Relaxed structures: Fd-3m MgAl2O4(100) on P4mm BaTiO3(100)

1 cell of MgAl2O4(100) on 2 of BaTiO3(100), with [011] along [011]; the film is strained by +0.2% and −1.4% in the plane and +0.7% along its normal. The learned potential PET-MAD placed the film on the substrate, for up to three pairs of terminations. DFT then relaxed up to 6 Å on each side of the interface, with the rest of the substrate held and the rest of the film rigid, and the same atoms of each slab alone.

The interface (18 Al, 10 Ba, 9 Mg, 66 O and 10 Ti atoms), relaxed in r2SCAN+rVV10:
113
Lattice="3.9762 4.0379 0 -3.9762 4.0379 0 0 0 51.84" pbc="T T F"
Ba 0.01 0.02 6.81
Ba 0.01 4.058 6.81
O -1.995 6.006 6.765
O 1.981 6.006 6.765
O -0.008 1.98 8.676
Ti -1.972 2.074 8.658
Ti 2.004 2.074 8.658
O -1.99 3.969 8.668
O 1.986 3.969 8.668
O -0.008 6.018 8.676
Ba 0.004 0.014 10.715
Ba 0.004 4.052 10.715
O -1.99 6.01 10.705
O 1.986 6.01 10.705
O 0 1.974 12.676
Ti -1.988 2.087 12.676
Ti 1.988 2.087 12.676
O -1.988 3.953 12.676
O 1.988 3.953 12.676
O 0 6.012 12.676
Ba 0 0.013 14.664
Ba 0 4.051 14.664
O -1.988 6.012 14.664
O 1.988 6.012 14.664
O 0 1.974 16.652
Ti -1.988 2.087 16.652
Ti 1.988 2.087 16.652
O -1.988 3.953 16.652
O 1.988 3.953 16.652
O 0 6.012 16.652
Ba 0 0.013 18.64
Ba 0 4.051 18.64
O -1.988 6.012 18.64
O 1.988 6.012 18.64
O 0.036 1.973 20.635
Ti -2.049 2.095 20.62
Ti 1.942 2.103 20.624
O -1.977 3.939 20.633
O 2.004 3.945 20.611
O 0.031 6.003 20.626
Ba -0.008 0.055 22.625
Ba -0.006 4.022 22.649
O -1.969 6.027 22.614
O 1.976 5.973 22.61
O -1.978 3.896 24.475
O -0.024 1.875 24.64
Ti -2.096 2.137 24.551
Ti 2.101 2.153 24.57
O 1.997 3.925 24.614
O 0.004 5.979 24.655
Al 0.013 1.587 26.391
O -2.234 5.693 26.422
O -1.676 2.109 26.571
Mg -1.214 4.381 27.302
O -0.113 1.222 28.227
Al 1.886 5.503 28.334
O 2.025 3.673 28.362
O -0.027 5.577 28.456
O -2.238 3.379 28.632
Al -0.185 7.467 28.635
Mg 0.976 2.418 29.38
O 1.802 5.568 30.331
O -0.017 7.311 30.439
Al -2.068 3.412 30.49
Al -0.07 5.394 30.471
O -0.161 3.504 30.569
O -1.971 5.318 30.594
Mg 2.861 4.446 31.499
O -1.97 3.512 32.391
O -0.168 5.303 32.391
Al -0.075 3.398 32.508
Al -2.063 5.417 32.508
O 0.018 1.493 32.624
O 1.821 3.284 32.625
Mg 0.919 6.427 33.521
O 0.021 3.288 34.421
O -2.16 5.526 34.421
Al -0.076 1.38 34.538
Al 1.913 3.398 34.537
O 2.009 5.307 34.654
O -0.172 7.546 34.654
Mg -1.07 4.408 35.553
O -0.168 1.265 36.45
O 2.006 3.512 36.45
Al 1.913 5.417 36.567
Al -0.075 7.436 36.567
O -2.155 3.284 36.684
O 0.018 5.531 36.684
Mg 0.919 2.389 37.581
O 1.816 5.526 38.48
O 0.021 7.326 38.48
Al -2.063 3.398 38.597
Al -0.076 5.418 38.597
O -0.172 3.508 38.713
O -1.967 5.307 38.713
Mg 2.861 4.366 39.605
O -1.978 3.512 40.502
O -0.168 5.309 40.524
Al -0.081 3.386 40.615
Al -2.035 5.417 40.624
O 0.06 1.425 40.669
O 1.804 3.248 40.784
Mg 0.815 6.54 41.663
Al -0.098 1.291 42.473
O -0.07 3.193 42.457
O 2.031 5.413 42.717
O -2.209 5.488 42.742
Al 1.785 3.395 42.812
O -0.336 7.597 42.846
Mg -0.993 4.16 43.916
O 0.99 4.054 44.543
Al 1.636 5.619 44.459
O -1.936 3.041 45.096

The strained slab of Fd-3m MgAl2O4(100) alone (18 Al, 9 Mg and 36 O atoms), relaxed in r2SCAN+rVV10:
63
Lattice="3.9762 4.0379 0 -3.9762 4.0379 0 0 0 33.6" pbc="T T F"
O -2.405 5.253 7.251
O -1.441 2.286 7.817
Al 0.112 1.621 7.875
Mg -1.305 4.29 8.423
O 2.033 3.672 9.498
Al 1.897 5.543 9.544
O -0.085 1.232 9.627
O -0.041 5.569 9.639
O -2.268 3.374 9.894
Al -0.182 7.449 9.875
Mg 1.014 2.478 10.677
O 1.773 5.543 11.567
Al -2.091 3.4 11.736
Al -0.09 5.381 11.712
O -0.059 7.281 11.682
O -0.18 3.5 11.826
O -1.984 5.308 11.849
Mg 2.852 4.447 12.746
O -1.983 3.506 13.64
O -0.181 5.298 13.64
Al -0.088 3.393 13.757
Al -2.076 5.412 13.757
O 0.005 1.488 13.874
O 1.808 3.279 13.874
Mg 0.906 6.421 14.771
O 0.008 3.283 15.67
O -2.173 5.521 15.67
Al -0.089 1.374 15.787
Al 1.9 3.393 15.787
O 1.996 5.302 15.903
O -0.185 7.541 15.903
Mg -1.083 4.402 16.803
O -0.181 1.26 17.7
O 1.993 3.506 17.699
Al 1.9 5.412 17.816
Al -0.088 7.431 17.816
O -2.169 3.279 17.933
O 0.005 5.525 17.933
Mg 0.906 2.384 18.83
O 1.803 5.521 19.73
O 0.008 7.321 19.729
Al -2.076 3.393 19.846
Al -0.089 5.412 19.846
O -0.185 3.503 19.962
O -1.98 5.302 19.962
Mg 2.848 4.361 20.854
O -1.991 3.507 21.751
O -0.181 5.303 21.773
O 0.046 1.42 21.918
Al -0.094 3.38 21.864
Al -2.048 5.412 21.873
O 1.791 3.243 22.034
Mg 0.802 6.534 22.913
Al -0.111 1.286 23.722
O -0.083 3.188 23.706
O 2.018 5.408 23.966
O -2.222 5.483 23.991
Al 1.772 3.389 24.062
O -0.349 7.592 24.096
Mg -1.006 4.155 25.165
Al 1.623 5.614 25.709
O 0.977 4.049 25.793
O -1.949 3.035 26.346

The interface (18 Al, 10 Ba, 9 Mg, 66 O and 10 Ti atoms), relaxed in r2SCAN+rVV10:
113
Lattice="3.9762 4.0379 0 -3.9762 4.0379 0 0 0 51.84" pbc="T T F"
O 0.096 1.929 6.52
O -1.941 3.887 6.542
O 2.035 3.887 6.542
O 0.096 5.967 6.52
Ti -2.064 2.096 6.652
Ti 1.912 2.096 6.652
Ba -0.019 4.047 8.453
Ba 3.957 4.047 8.453
O -1.966 6.004 8.533
O 2.011 6.004 8.533
O 0.048 1.962 10.52
Ti -2.057 2.101 10.538
Ti 1.919 2.101 10.538
O -1.969 3.935 10.523
O 2.007 3.935 10.523
O 0.048 6 10.52
Ba 0 0.013 12.506
Ba 0 4.051 12.506
O -1.988 6.012 12.506
O 1.988 6.012 12.506
O 0 1.974 14.494
Ti -1.988 2.087 14.494
Ti 1.988 2.087 14.494
O -1.988 3.953 14.494
O 1.988 3.953 14.494
O 0 6.012 14.494
Ba 0 0.013 16.482
Ba 0 4.051 16.482
O -1.988 6.012 16.482
O 1.988 6.012 16.482
O 0 1.974 18.47
Ti -1.988 2.087 18.47
Ti 1.988 2.087 18.47
O -1.988 3.953 18.47
O 1.988 3.953 18.47
O 0 6.012 18.47
Ba -0.005 4.043 20.448
O -1.994 6.001 20.416
Ba -0.008 0.011 20.453
O 2.001 6.016 20.48
Ti -2.025 2.065 22.398
O 0.034 6.011 22.412
O -0.013 1.982 22.491
Ti 1.965 2.073 22.519
O -1.986 3.929 22.484
O 1.987 3.989 22.492
O -1.914 5.971 24.311
Ba 0.009 4.046 24.407
Ba 3.954 4.047 24.434
O 1.875 6.008 24.566
O -0.199 2.078 26.329
Al -1.914 2.16 26.328
O 0.443 6.582 26.777
Mg 0.778 1.706 27.875
O -1.738 2.058 28.543
O 0.442 4.384 28.619
Al 0.278 6.294 28.566
O 2.337 2.408 28.802
O 0.149 0.165 28.888
Al 2.215 4.306 28.954
Mg -0.766 3.325 29.701
O 0.178 6.405 30.616
O 2.361 4.145 30.753
Al -3.692 4.263 30.778
Al -1.7 6.277 30.776
O 0.361 2.157 30.864
O -1.813 4.391 30.895
Mg 1.237 5.308 31.797
O -3.611 4.388 32.689
O -1.809 6.179 32.689
Al 0.272 2.256 32.806
Al -1.716 4.274 32.806
O -1.623 2.369 32.923
O 0.18 4.16 32.923
Mg -0.722 7.303 33.82
O 0.176 2.365 34.719
O -1.619 4.165 34.719
Al -1.716 2.256 34.836
Al 0.272 4.274 34.836
O 2.164 4.384 34.952
O 0.369 6.183 34.952
Mg -2.711 5.284 35.852
O -1.809 2.142 36.748
O 0.365 4.388 36.748
Al 2.26 4.274 36.865
Al 0.272 6.293 36.865
O -3.796 4.16 36.982
O -1.623 6.407 36.982
Mg -0.722 3.265 37.879
O 2.357 4.165 38.778
O 0.176 6.402 38.778
Al -3.704 4.274 38.895
Al -1.716 6.294 38.895
O 0.369 2.146 39.011
O -1.812 4.384 39.011
Mg 1.22 5.242 39.903
O -3.619 4.388 40.8
O -1.808 6.185 40.822
Al 0.3 2.255 40.922
Al -1.722 4.262 40.913
O -1.581 2.302 40.967
O 0.163 4.125 41.082
Mg 3.15 3.378 41.961
Al -1.738 2.168 42.771
O -1.711 4.069 42.755
O 0.127 2.326 43.04
O 0.39 6.29 43.015
Al 0.144 4.271 43.111
O 2 4.436 43.144
Mg -2.633 5.036 44.214
O -0.651 4.931 44.841
Al -0.004 6.496 44.758
O -3.577 3.917 45.394
